Relaxed point defects in Sc3Ga5O12 (Ia-3d)

Each is one defect in a periodic cell, named by the atoms that it adds and removes. Nearby atoms may have rearranged, and its site needn't be the most stable one. Unless it was free, the lattice is the bulk crystal's, which may come from another functional.

Co in place of one Ga atom (CoGa19O48Sc12, charge +2, atomic moments summing to 1.9 μB), loosely relaxed in r2SCAN:
80
Lattice="5.9749 5.9749 -5.9749 5.9749 5.9749 5.9749 5.9749 -5.9749 -5.9749" pbc="T T T"
O 11.614 0.664 -10.267
Ga 10.442 -0.03 -8.993
O 13.095 2.236 -8.695
O 9.285 1.179 -8.27
Ga 11.942 2.968 -7.463
O 8.22 3.262 -7.166
O 7.792 -0.254 -6.696
O 6.648 -4.265 -6.296
O 12.668 4.159 -6.276
O 11.234 1.816 -6.231
Ga 8.945 -1.485 -5.986
Ga 5.976 0 -5.976
Sc 8.978 1.495 -5.975
Ga 8.93 4.471 -6.003
Sc 14.872 4.455 -5.962
O 6.649 1.842 -5.694
O 10.135 -0.296 -5.261
O 7.699 5.677 -5.304
O 13.791 6.255 -5.303
O 8.222 -2.709 -4.824
O 14.203 2.682 -4.803
O 9.654 3.305 -4.801
Sc 5.956 -2.91 -4.456
Ga 6.004 3.022 -4.468
Sc 11.954 3.006 -4.486
O 6.273 -0.719 -4.164
O 11.696 5.255 -4.161
O 12.227 0.67 -4.129
O 8.658 1.17 -3.725
O 15.209 4.786 -3.73
O 9.245 7.129 -3.727
O 4.801 2.295 -3.306
O 7.168 3.731 -3.26
O 13.123 8.224 -3.294
Sc 10.419 0.025 -3.065
Ga 2.988 -2.988 -2.989
Sc 4.483 -0.001 -3
Ga 7.457 0.007 -2.972
Ga 2.989 2.988 -2.989
Ga 8.963 2.988 -2.989
Ga 10.47 5.969 -3.006
Sc 13.445 5.975 -2.978
Sc 7.509 5.95 -2.912
O 4.804 -2.25 -2.685
O 10.76 2.246 -2.72
O 13.127 3.681 -2.672
O 8.683 -1.154 -2.251
O 9.27 4.805 -2.253
O 2.719 1.19 -2.249
O 6.232 0.72 -1.818
O 5.701 5.306 -1.85
O 11.655 6.694 -1.814
Sc 5.974 2.969 -1.493
Ga 11.923 2.955 -1.511
Sc 11.971 8.883 -1.523
O 8.272 2.67 -1.178
O 3.725 3.294 -1.175
O 9.705 8.684 -1.155
O 4.137 -0.281 -0.675
O 10.228 0.3 -0.677
O 7.792 6.271 -0.717
O 11.277 4.134 -0.284
Co 0.001 0.001 -0.002
Ga 5.977 0 -0.002
Sc 3.057 1.52 -0.016
Ga 8.996 1.505 0.024
Sc 8.949 4.48 -0.002
Ga 5.976 5.975 -0.002
Ga 8.982 7.46 0.008
O 5.26 1.816 0.298
O 6.692 4.16 0.252
O 11.278 10.241 0.317
O 10.134 6.229 0.719
O 9.706 2.714 1.188
Ga 5.985 3.008 1.485
O 8.642 4.796 2.292
O 4.832 3.739 2.717
Ga 2.989 2.988 2.985
Ga 7.486 6.005 3.014
O 6.313 5.313 4.288

Co in place of one Ga atom (CoGa19O48Sc12, charge +4, atomic moments summing to 1.8 μB), loosely relaxed in r2SCAN:
80
Lattice="5.9749 5.9749 -5.9749 5.9749 5.9749 5.9749 5.9749 -5.9749 -5.9749" pbc="T T T"
O 11.682 0.755 -10.099
Ga 10.456 -0.001 -8.963
Ga 8.95 2.962 -8.901
O 13.202 2.269 -8.629
O 9.232 1.137 -8.208
Ga 11.973 3.003 -7.45
O 8.239 3.301 -7.101
O 7.709 -0.337 -6.695
O 6.692 -4.112 -6.285
O 11.276 1.751 -6.311
O 12.57 4.192 -6.165
Ga 8.938 -1.513 -5.959
Sc 8.972 1.473 -6.008
Ga 5.987 -5.914 -5.948
Ga 5.961 -0.06 -5.865
Ga 8.985 4.507 -5.933
Sc 14.947 4.502 -5.943
O 6.595 1.782 -5.786
O 10.127 -0.3 -5.299
O 13.684 6.312 -5.257
O 7.861 5.78 -5.193
O 14.214 2.673 -4.851
O 8.342 -2.796 -4.771
O 9.748 3.261 -4.818
Sc 5.975 -3.022 -4.451
Sc 11.956 2.791 -4.51
Ga 5.999 2.972 -4.502
O 12.251 0.664 -4.199
O 6.283 -0.789 -4.126
O 11.498 5.409 -4.143
O 8.656 1.136 -3.779
O 15.206 4.838 -3.744
O 9.426 7.14 -3.559
O 4.81 2.311 -3.29
O 7.229 3.706 -3.323
O 13.052 8.183 -3.186
Ga 8.978 2.877 -3.051
Ga 14.926 3.013 -3.051
Sc 4.47 -0.001 -2.989
Ga 7.47 0 -2.989
Sc 10.47 0 -2.989
Sc 7.391 5.975 -2.988
Co 10.455 5.975 -2.987
Sc 13.52 5.975 -2.989
Ga 8.977 -2.877 -2.926
O 13.052 3.767 -2.792
O 4.809 -2.31 -2.686
O 10.792 2.21 -2.718
O 9.426 4.81 -2.417
O 2.685 1.21 -2.322
O 8.656 -1.135 -2.199
O 6.283 0.787 -1.852
O 5.707 5.219 -1.853
O 11.497 6.545 -1.831
Sc 5.98 3.023 -1.526
Ga 11.927 3.028 -1.521
Sc 11.957 9.157 -1.467
O 8.34 2.795 -1.206
O 3.664 3.322 -1.236
O 9.746 8.689 -1.158
O 4.144 -0.269 -0.774
O 7.861 6.17 -0.784
O 10.127 0.301 -0.677
O 11.164 4.147 -0.275
Sc 2.977 1.525 -0.194
Ga 5.961 0.06 -0.112
Ga 8.939 1.514 -0.018
Ga 5.987 5.914 -0.028
Ga 8.985 7.442 -0.044
Sc 8.951 4.45 0.192
O 5.188 1.828 0.273
O 6.693 4.112 0.309
O 11.276 10.198 0.334
O 10.119 6.243 0.773
O 9.64 2.653 1.234
Ga 5.952 2.947 1.519
O 8.659 4.764 2.321
O 4.817 3.764 2.716
Ga 7.468 5.975 2.987
O 6.276 5.311 4.198

Co in place of one Ga atom (CoGa19O48Sc12, charge -2, atomic moments summing to 2 μB), loosely relaxed in r2SCAN:
80
Lattice="5.9749 5.9749 -5.9749 5.9749 5.9749 5.9749 5.9749 -5.9749 -5.9749" pbc="T T T"
O 11.645 0.726 -10.146
Ga 10.456 -0.001 -8.962
O 13.116 2.284 -8.67
O 9.267 1.182 -8.231
Ga 11.942 2.976 -7.474
O 8.244 3.264 -7.156
O 7.794 -0.291 -6.677
O 6.687 -4.167 -6.257
O 11.225 1.826 -6.258
O 12.715 4.156 -6.327
Ga 8.97 -1.487 -5.986
Ga 5.974 0.019 -5.973
Ga 11.949 0.012 -5.981
Sc 8.958 1.49 -5.988
Ga 8.97 4.463 -5.979
Sc 14.929 4.485 -5.957
Ga 11.956 5.957 -5.98
O 6.742 1.821 -5.62
O 10.14 -0.286 -5.258
O 7.767 5.641 -5.289
O 13.771 6.262 -5.27
O 8.197 -2.634 -4.807
O 14.222 2.705 -4.798
O 9.672 3.268 -4.795
Sc 5.979 -3.006 -4.476
Ga 5.976 3.002 -4.47
Sc 11.956 3.076 -4.468
O 6.254 -0.698 -4.154
O 12.237 0.697 -4.162
O 11.748 5.16 -4.222
O 9.138 7.205 -3.818
O 8.688 1.177 -3.688
O 15.243 4.787 -3.713
O 4.804 2.272 -3.272
O 7.148 3.699 -3.271
O 13.134 8.26 -3.315
Co 10.46 6.037 -3.054
Ga 8.952 -2.98 -3.006
Sc 4.469 -0.004 -2.988
Ga 7.471 0.008 -2.99
Sc 10.468 0.002 -2.988
Ga 2.994 2.989 -2.976
Ga 8.973 3.002 -2.969
Sc 7.615 5.969 -2.987
Sc 13.292 5.953 -2.977
O 4.798 -2.275 -2.702
O 10.779 2.258 -2.677
O 13.145 3.675 -2.656
O 8.682 -1.164 -2.288
O 2.703 1.172 -2.288
O 9.208 4.746 -2.172
O 6.256 0.705 -1.817
O 5.67 5.246 -1.802
O 11.731 6.791 -1.742
Sc 5.983 3.002 -1.496
Ga 11.938 2.996 -1.477
Sc 11.954 8.869 -1.502
O 8.201 2.641 -1.17
O 3.714 3.269 -1.16
O 9.664 8.684 -1.189
O 4.167 -0.314 -0.726
O 10.136 0.286 -0.715
O 7.776 6.298 -0.7
O 11.247 4.171 -0.269
Sc 8.971 4.495 -0.101
Ga 8.965 1.487 0.01
Ga 8.97 7.482 -0.007
Ga 11.942 11.936 0.004
Sc 2.972 1.481 0.076
O 5.266 1.8 0.286
O 6.695 4.165 0.279
O 11.224 10.118 0.284
O 10.138 6.288 0.729
O 9.687 2.702 1.159
Ga 5.971 2.987 1.477
O 8.678 4.797 2.292
O 4.794 3.705 2.674
Ga 8.962 2.976 2.972
Ga 7.468 5.971 2.988
O 6.256 5.272 4.16

Co in place of one Ga atom (CoGa19O48Sc12, charge -1, atomic moments summing to 2.9 μB), loosely relaxed in r2SCAN:
80
Lattice="5.9749 5.9749 -5.9749 5.9749 5.9749 5.9749 5.9749 -5.9749 -5.9749" pbc="T T T"
O 11.65 0.725 -10.146
Ga 10.458 0 -8.964
O 13.118 2.273 -8.672
O 9.263 1.183 -8.243
Ga 11.947 2.979 -7.471
O 8.252 3.269 -7.149
O 7.8 -0.286 -6.687
O 6.696 -4.167 -6.263
O 11.222 1.821 -6.262
O 12.69 4.155 -6.292
Ga 8.967 -1.492 -5.981
Ga 11.947 0.009 -5.977
Sc 8.964 1.493 -5.983
Ga 8.97 4.473 -5.975
Sc 14.939 4.483 -5.967
Ga 5.973 5.966 -5.974
Ga 11.954 5.966 -5.972
O 6.713 1.819 -5.659
O 10.138 -0.291 -5.255
O 7.779 5.662 -5.27
O 13.776 6.261 -5.266
O 8.216 -2.665 -4.804
O 14.226 2.705 -4.801
O 9.683 3.28 -4.792
Sc 5.973 -2.992 -4.481
Ga 5.972 2.996 -4.481
Sc 11.948 3.04 -4.474
O 6.26 -0.706 -4.163
O 12.236 0.715 -4.16
O 11.729 5.213 -4.188
O 9.186 7.175 -3.76
O 8.676 1.174 -3.701
O 15.237 4.792 -3.708
O 4.804 2.27 -3.276
O 7.142 3.702 -3.279
O 13.129 8.258 -3.296
Sc 4.477 0 -2.988
Ga 7.469 0.001 -2.99
Sc 10.461 0 -2.988
Ga 2.991 2.989 -2.981
Ga 8.959 2.992 -2.979
Sc 7.537 5.975 -2.988
Co 10.455 5.974 -2.991
Sc 13.377 5.975 -2.988
O 4.804 -2.27 -2.701
O 10.77 2.269 -2.685
O 13.13 3.691 -2.68
O 8.677 -1.173 -2.277
O 2.703 1.173 -2.282
O 9.186 4.776 -2.215
O 6.26 0.706 -1.814
O 5.675 5.25 -1.805
O 11.726 6.738 -1.789
Sc 5.973 2.992 -1.496
Ga 11.947 2.984 -1.486
Sc 11.948 8.908 -1.502
O 8.216 2.665 -1.172
O 3.708 3.27 -1.165
O 9.681 8.672 -1.184
O 4.165 -0.297 -0.716
O 10.139 0.292 -0.722
O 7.778 6.289 -0.708
O 11.239 4.164 -0.286
Sc 8.959 4.489 -0.055
Ga 8.968 1.492 0.004
Ga 11.952 5.983 -0.006
Ga 8.969 7.477 -0.003
Sc 2.985 1.485 0.053
O 5.265 1.81 0.284
O 6.695 4.167 0.286
O 11.223 10.129 0.285
O 10.138 6.272 0.714
O 9.683 2.705 1.164
Ga 5.972 2.99 1.484
O 8.677 4.801 2.282
O 4.796 3.705 2.684
Ga 2.984 2.984 2.976
Ga 8.966 2.985 2.979
Ga 7.468 5.975 2.986
O 6.261 5.261 4.158

Co in place of one Ga atom (CoGa19O48Sc12, charge +1, atomic moments summing to 1 μB), relaxed in r2SCAN:
80
Lattice="5.9749 5.9749 -5.9749 5.9749 5.9749 5.9749 5.9749 -5.9749 -5.9749" pbc="T T T"
O 11.651 0.671 -10.228
Ga 10.453 -0.021 -9.002
O 13.103 2.254 -8.689
O 9.281 1.174 -8.271
Ga 11.943 2.979 -7.465
O 8.228 3.259 -7.161
O 7.796 -0.265 -6.699
O 6.655 -4.219 -6.253
O 12.67 4.161 -6.271
O 11.233 1.818 -6.24
Ga 8.957 -1.485 -5.983
Ga 5.976 0 -5.976
Sc 8.973 1.493 -5.972
Ga 8.931 4.474 -5.999
Sc 14.915 4.471 -5.961
O 6.667 1.827 -5.685
O 10.139 -0.293 -5.255
O 7.71 5.688 -5.326
O 13.785 6.261 -5.294
O 8.239 -2.702 -4.816
O 14.208 2.687 -4.801
O 9.66 3.304 -4.801
Sc 5.966 -2.954 -4.478
Ga 5.994 3.022 -4.482
Sc 11.959 3 -4.483
O 6.272 -0.722 -4.165
O 11.688 5.258 -4.158
O 12.237 0.685 -4.14
O 8.666 1.173 -3.719
O 15.211 4.789 -3.724
O 9.238 7.126 -3.722
O 4.804 2.294 -3.302
O 7.162 3.729 -3.272
O 13.127 8.23 -3.291
Sc 4.483 -0.007 -3
Ga 7.463 0.005 -2.981
Sc 10.445 0.014 -3.028
Ga 2.989 2.988 -2.989
Ga 8.964 2.988 -2.989
Ga 10.465 5.971 -2.998
Sc 13.445 5.981 -2.979
Sc 7.483 5.96 -2.95
O 4.799 -2.254 -2.688
O 10.765 2.248 -2.707
O 13.124 3.682 -2.675
O 8.689 -1.151 -2.256
O 2.717 1.186 -2.255
O 9.262 4.803 -2.26
O 6.24 0.717 -1.82
O 5.69 5.291 -1.839
O 11.655 6.697 -1.812
Sc 5.97 2.974 -1.496
Ga 11.933 2.954 -1.497
Sc 11.962 8.928 -1.5
O 8.267 2.672 -1.178
O 3.719 3.289 -1.177
O 9.687 8.678 -1.162
O 4.142 -0.286 -0.684
O 10.218 0.288 -0.654
O 7.788 6.269 -0.724
O 11.259 4.149 -0.293
Co 0.002 0 -0.002
Ga 5.977 0 -0.002
Sc 3.014 1.504 -0.017
Ga 8.996 1.501 0.02
Sc 8.955 4.482 -0.005
Ga 5.976 5.975 -0.002
Ga 8.969 7.46 0.005
O 5.257 1.814 0.293
O 6.693 4.158 0.261
O 11.272 10.195 0.275
O 10.131 6.241 0.72
O 9.698 2.717 1.183
Ga 5.984 2.997 1.485
O 8.646 4.8 2.292
O 4.825 3.722 2.711
Ga 2.989 2.988 2.986
Ga 8.963 2.987 2.985
Ga 7.475 5.997 3.023
O 6.276 5.306 4.249

Co in place of one Ga atom (CoGa19O48Sc12, charge +3, atomic moments summing to 2.8 μB), loosely relaxed in r2SCAN:
80
Lattice="5.9749 5.9749 -5.9749 5.9749 5.9749 5.9749 5.9749 -5.9749 -5.9749" pbc="T T T"
O 11.67 0.749 -10.112
Ga 10.45 -0.006 -8.97
Ga 8.946 2.96 -8.911
O 13.17 2.281 -8.638
O 9.233 1.138 -8.216
Ga 11.953 3.004 -7.451
O 8.238 3.294 -7.11
O 7.728 -0.339 -6.689
O 6.691 -4.123 -6.296
O 11.26 1.749 -6.312
O 12.566 4.19 -6.174
Ga 5.982 -5.921 -5.96
Ga 8.948 -1.523 -5.962
Sc 8.967 1.47 -6.011
Sc 14.942 4.495 -5.954
Ga 5.967 -0.066 -5.887
Ga 8.979 4.501 -5.947
O 6.593 1.777 -5.787
O 10.13 -0.309 -5.292
O 13.704 6.305 -5.278
O 7.846 5.767 -5.219
O 14.212 2.669 -4.853
O 8.337 -2.802 -4.779
O 9.743 3.273 -4.816
Sc 5.958 -3.022 -4.47
Sc 11.957 2.793 -4.517
Ga 5.981 2.965 -4.512
O 12.244 0.669 -4.197
O 6.276 -0.79 -4.136
O 11.584 5.444 -4.121
O 8.649 1.136 -3.782
O 15.207 4.826 -3.751
O 9.319 7.098 -3.519
O 4.798 2.294 -3.298
O 7.201 3.691 -3.329
O 13.059 8.197 -3.2
Ga 8.961 2.886 -3.058
Ga 14.92 3.005 -3.053
Sc 4.468 -0.006 -2.996
Ga 7.462 -0.004 -2.997
Sc 10.458 -0.006 -2.995
Sc 7.395 5.969 -2.995
Co 10.453 5.97 -2.99
Sc 13.509 5.971 -2.997
Ga 8.959 -2.896 -2.933
O 13.056 3.745 -2.794
O 4.796 -2.301 -2.691
O 10.779 2.219 -2.726
O 9.332 4.834 -2.448
O 2.683 1.196 -2.322
O 8.65 -1.143 -2.214
O 6.278 0.781 -1.856
O 5.693 5.214 -1.852
O 11.579 6.518 -1.863
Sc 5.959 3.011 -1.521
Ga 11.926 3.016 -1.527
Sc 11.955 9.143 -1.474
O 8.335 2.789 -1.213
O 3.664 3.311 -1.241
O 9.737 8.673 -1.171
O 4.149 -0.272 -0.767
O 7.843 6.175 -0.774
O 10.13 0.298 -0.697
O 11.167 4.146 -0.296
Sc 2.97 1.517 -0.195
Ga 5.968 0.059 -0.105
Ga 8.948 1.513 -0.028
Ga 5.981 5.912 -0.031
Ga 8.975 7.439 -0.046
Sc 8.946 4.448 0.174
O 5.187 1.819 0.279
O 6.691 4.113 0.305
O 11.264 10.191 0.32
O 10.122 6.238 0.748
O 9.64 2.655 1.225
Ga 5.95 2.947 1.509
O 8.658 4.768 2.305
O 4.804 3.741 2.711
Ga 7.463 5.97 2.979
O 6.27 5.295 4.181

V in place of one Sc atom (Ga20O48Sc11V, charge +2), loosely relaxed in r2SCAN:
80
Lattice="5.9749 5.9749 -5.9749 5.9749 5.9749 5.9749 5.9749 -5.9749 -5.9749" pbc="T T T"
O 12.03 0.448 -9.869
Ga 8.962 2.957 -8.956
Ga 10.479 -0.087 -8.931
O 13.045 2.64 -8.735
O 9.285 1.127 -8.314
Ga 11.87 3.048 -7.439
O 8.262 3.224 -7.137
O 7.773 -0.282 -6.695
O 11.167 1.78 -6.326
O 6.63 -4.156 -6.192
O 12.621 4.157 -6.19
Ga 8.946 -1.51 -5.996
Ga 11.886 -0.027 -5.994
Sc 8.944 1.482 -5.952
Ga 9.015 4.45 -6.002
Sc 14.932 4.473 -5.963
Ga 11.924 5.971 -5.936
O 6.675 1.83 -5.658
O 7.849 5.711 -5.422
O 10.115 -0.322 -5.237
O 13.73 6.268 -5.236
O 8.343 -2.792 -4.835
O 14.227 2.644 -4.845
O 9.735 3.304 -4.771
Sc 6.024 -2.828 -4.46
Sc 11.954 2.95 -4.485
Ga 6.015 3.052 -4.473
O 12.275 0.739 -4.252
O 6.238 -0.666 -4.174
O 11.586 5.331 -4.116
O 15.263 4.779 -3.775
O 8.617 1.239 -3.744
O 7.275 3.976 -3.379
O 8.852 6.918 -3.362
O 4.885 2.313 -3.259
O 13.134 8.238 -3.281
Ga 8.9 -2.914 -2.968
Sc 10.451 -0.018 -2.979
Ga 7.447 0.058 -2.984
Ga 9.023 2.964 -2.961
Sc 13.423 5.993 -3.013
Sc 4.467 -0.042 -2.946
V 7.455 5.789 -2.877
Ga 10.395 5.944 -2.896
O 4.729 -2.208 -2.685
O 10.79 2.208 -2.664
O 13.118 3.69 -2.735
O 8.7 -1.07 -2.279
O 2.691 1.175 -2.32
O 9.236 4.737 -2.143
O 6.243 0.715 -1.779
O 5.688 5.099 -1.794
O 11.616 6.75 -1.807
Ga 11.968 2.978 -1.49
Sc 11.952 8.951 -1.494
Sc 5.903 2.884 -1.4
O 8.196 2.63 -1.199
O 3.68 3.286 -1.237
O 9.633 8.712 -1.194
O 7.607 6.392 -1.068
O 4.175 -0.284 -0.758
O 10.172 0.262 -0.627
O 11.253 4.19 -0.314
Sc 2.919 1.481 -0.161
Ga 0.068 -0.028 -0.067
Ga 8.89 7.444 -0.126
Ga 8.95 1.458 -0.005
Ga 11.92 6.018 -0.015
Sc 9.03 4.365 0.085
O 5.183 1.827 0.338
O 6.734 4.183 0.318
O 11.287 10.15 0.265
O 10.02 6.222 0.609
O 9.747 2.644 1.168
Ga 5.981 3.008 1.513
O 8.668 4.765 2.24
O 4.768 3.649 2.714
Ga 7.469 5.968 2.903
Ga 8.974 8.958 2.919
O 6.254 5.272 4.079

V in place of one Sc atom (Ga20O48Sc11V, charge -2, atomic moments summing to 1.9 μB), loosely relaxed in r2SCAN:
80
Lattice="5.9749 5.9749 -5.9749 5.9749 5.9749 5.9749 5.9749 -5.9749 -5.9749" pbc="T T T"
O 11.645 0.732 -10.174
Ga 8.971 -2.972 -8.959
Ga 10.479 0 -8.968
O 13.149 2.235 -8.646
O 9.274 1.17 -8.254
Ga 11.964 2.963 -7.475
O 8.26 3.261 -7.168
O 7.786 -0.287 -6.686
O 6.678 -4.142 -6.297
O 11.231 1.805 -6.27
O 12.662 4.153 -6.281
Ga 8.948 -1.496 -5.968
Ga 5.977 0.013 -5.967
Sc 8.968 1.499 -5.968
Ga 8.978 4.48 -6.017
Sc 14.943 4.473 -5.987
Ga 11.951 5.961 -5.986
O 6.688 1.822 -5.671
O 7.801 5.72 -5.451
O 13.759 6.26 -5.269
O 10.132 -0.31 -5.245
O 8.211 -2.693 -4.802
O 14.234 2.709 -4.789
O 9.679 3.312 -4.805
Sc 5.992 -3.008 -4.487
Ga 5.996 3.018 -4.478
Sc 11.941 2.999 -4.481
O 6.288 -0.714 -4.155
O 11.635 5.27 -4.167
O 12.234 0.723 -4.142
O 9.297 7.157 -3.806
O 8.667 1.197 -3.7
O 15.248 4.804 -3.704
O 4.824 2.303 -3.266
O 7.178 3.747 -3.304
O 13.125 8.23 -3.298
Sc 4.507 0 -2.991
Ga 7.491 0 -2.989
Sc 10.461 -0.002 -2.992
Ga 8.963 3.032 -2.984
V 7.341 5.99 -2.977
Ga 10.407 5.973 -2.989
Sc 13.433 5.974 -2.99
Ga 8.961 8.916 -2.996
Ga 14.944 8.945 -2.999
O 4.822 -2.301 -2.716
O 10.763 2.295 -2.685
O 13.125 3.719 -2.684
O 8.667 -1.199 -2.28
O 2.711 1.182 -2.294
O 9.322 4.775 -2.161
O 6.287 0.715 -1.823
O 5.667 5.244 -1.786
O 11.636 6.68 -1.812
Sc 5.992 3.007 -1.495
Ga 11.928 3.025 -1.495
Sc 11.942 8.948 -1.499
O 8.209 2.688 -1.178
O 3.689 3.285 -1.169
O 9.678 8.636 -1.176
O 4.199 -0.317 -0.769
O 10.132 0.308 -0.736
O 7.803 6.226 -0.547
O 11.257 4.168 -0.245
Ga 11.949 0.006 -0.027
Sc 2.972 1.473 -0.002
Ga 8.947 1.492 -0.013
Sc 8.951 4.495 -0.005
Ga 5.974 5.967 0.019
Ga 8.977 7.465 0.035
O 5.275 1.804 0.245
O 6.677 4.142 0.313
O 11.232 10.143 0.288
O 10.172 6.288 0.762
O 9.664 2.688 1.161
Ga 5.955 2.95 1.488
O 8.684 4.792 2.286
O 4.785 3.673 2.678
Ga 7.478 5.974 2.984
O 6.256 5.25 4.131

V in place of one Sc atom (Ga20O48Sc11V, charge -1, atomic moments summing to 2.7 μB), loosely relaxed in r2SCAN:
80
Lattice="5.9749 5.9749 -5.9749 5.9749 5.9749 5.9749 5.9749 -5.9749 -5.9749" pbc="T T T"
O 11.627 0.813 -10.14
Ga 10.504 -0.001 -8.965
O 13.111 2.486 -8.709
O 9.266 1.173 -8.253
Ga 11.933 3.038 -7.466
O 8.243 3.276 -7.142
O 7.792 -0.298 -6.72
O 6.724 -4.164 -6.272
O 11.235 1.82 -6.293
O 12.663 4.179 -6.237
Ga 8.987 -1.494 -6.02
Sc 8.973 1.487 -5.993
Ga 8.952 4.478 -5.954
Sc 14.948 4.486 -5.962
Ga 11.941 5.987 -5.96
Ga 5.983 5.979 -5.926
O 6.689 1.794 -5.718
O 10.152 -0.29 -5.296
O 7.769 5.651 -5.229
O 13.767 6.271 -5.236
O 8.271 -2.67 -4.828
O 14.218 2.697 -4.814
O 9.69 3.261 -4.802
Sc 5.995 -2.991 -4.463
Ga 5.958 2.936 -4.489
Sc 11.948 2.979 -4.488
O 6.259 -0.697 -4.172
O 12.234 0.714 -4.186
O 11.65 5.257 -4.154
O 8.7 1.141 -3.722
O 15.242 4.801 -3.704
O 9.262 7.179 -3.717
O 4.761 2.214 -3.312
O 13.126 8.251 -3.268
O 7.136 3.491 -3.247
Ga 2.989 -2.976 -2.981
Ga 8.965 -2.966 -2.999
Sc 4.458 -0.001 -2.99
Ga 7.467 -0.001 -2.99
Sc 10.456 -0.001 -2.99
Ga 8.965 2.964 -2.982
V 7.582 5.972 -2.993
Ga 10.429 5.974 -2.99
Sc 13.452 5.974 -2.99
O 4.76 -2.216 -2.668
O 10.787 2.248 -2.693
O 13.127 3.698 -2.714
O 8.7 -1.142 -2.259
O 2.675 1.164 -2.272
O 9.263 4.769 -2.263
O 6.259 0.695 -1.808
O 5.648 5.157 -1.814
O 11.649 6.691 -1.825
Sc 5.994 2.99 -1.517
Ga 11.965 2.976 -1.496
Sc 11.948 8.968 -1.492
O 8.27 2.668 -1.153
O 3.696 3.238 -1.19
O 9.688 8.687 -1.179
O 7.769 6.295 -0.754
O 4.145 -0.279 -0.691
O 10.152 0.289 -0.684
O 11.247 4.154 -0.305
Ga 5.983 5.969 -0.055
Sc 2.97 1.493 0.025
Ga 8.987 1.493 0.039
Sc 8.944 4.48 -0.031
Ga 11.941 5.962 -0.019
Ga 8.95 7.469 -0.027
O 5.271 1.82 0.299
O 6.724 4.162 0.291
O 11.235 10.127 0.311
O 10.118 6.252 0.684
O 9.673 2.735 1.184
Ga 5.99 2.997 1.49
O 8.649 4.809 2.266
O 4.812 3.724 2.687
Ga 7.445 5.974 2.984
Ga 8.964 8.949 2.975
O 6.259 5.26 4.179

V in place of one Sc atom (Ga20O48Sc11V, charge +3, atomic moments summing to 0.9 μB), loosely relaxed in r2SCAN:
80
Lattice="5.9749 5.9749 -5.9749 5.9749 5.9749 5.9749 5.9749 -5.9749 -5.9749" pbc="T T T"
O 12.053 0.486 -9.829
Ga 10.487 -0.089 -8.926
O 13.033 2.662 -8.703
O 9.297 1.125 -8.308
Ga 11.842 3.034 -7.393
O 8.285 3.218 -7.148
O 7.77 -0.282 -6.698
O 11.165 1.764 -6.301
O 6.626 -4.157 -6.205
O 12.614 4.157 -6.188
Ga 8.944 -1.508 -5.995
Ga 11.882 -0.047 -5.97
Sc 8.937 1.477 -5.954
Ga 9.019 4.448 -6.004
Sc 14.939 4.483 -5.958
Ga 11.923 5.978 -5.938
O 6.675 1.836 -5.668
O 7.844 5.704 -5.441
O 10.114 -0.328 -5.224
O 13.731 6.265 -5.243
O 8.317 -2.781 -4.823
O 14.223 2.652 -4.845
O 9.735 3.306 -4.772
Sc 6.013 -2.834 -4.526
Sc 11.956 2.949 -4.471
Ga 6.005 3.046 -4.475
O 6.234 -0.674 -4.184
O 12.292 0.729 -4.244
O 11.572 5.349 -4.12
O 8.615 1.242 -3.754
O 15.268 4.782 -3.771
O 7.253 3.967 -3.36
O 8.799 6.932 -3.356
O 4.881 2.304 -3.261
O 13.137 8.229 -3.279
Ga 8.923 -2.881 -2.977
Sc 4.48 0.005 -2.951
Sc 10.458 -0.013 -2.982
Ga 7.445 0.063 -2.995
Ga 9.029 2.958 -2.969
Sc 13.423 5.985 -3.015
Ga 14.936 8.903 -2.99
Ga 10.375 5.966 -2.907
V 7.438 5.751 -2.841
O 4.771 -2.226 -2.698
O 10.794 2.198 -2.678
O 13.115 3.7 -2.739
O 8.691 -1.067 -2.28
O 2.69 1.18 -2.317
O 9.224 4.743 -2.161
O 6.245 0.719 -1.786
O 5.692 5.091 -1.778
O 11.601 6.755 -1.81
Ga 11.965 2.977 -1.507
Sc 11.945 8.957 -1.498
Sc 5.903 2.884 -1.403
O 8.202 2.638 -1.203
O 3.676 3.286 -1.231
O 9.623 8.718 -1.201
O 7.61 6.38 -1.056
O 4.181 -0.291 -0.772
O 10.179 0.266 -0.634
O 11.249 4.188 -0.329
Sc 2.926 1.48 -0.159
Ga 8.891 7.451 -0.12
Ga 8.952 1.458 -0.013
Ga 11.916 6.022 -0.023
Sc 9.029 4.365 0.071
O 5.181 1.829 0.336
O 6.764 4.183 0.335
O 11.282 10.155 0.271
O 10.012 6.221 0.606
O 9.75 2.64 1.164
Ga 5.987 3 1.509
O 8.715 4.756 2.271
O 4.778 3.649 2.707
Ga 7.486 5.953 2.915
Ga 8.971 8.965 2.922
O 6.262 5.258 4.078
Ga 6.045 5.942 5.896
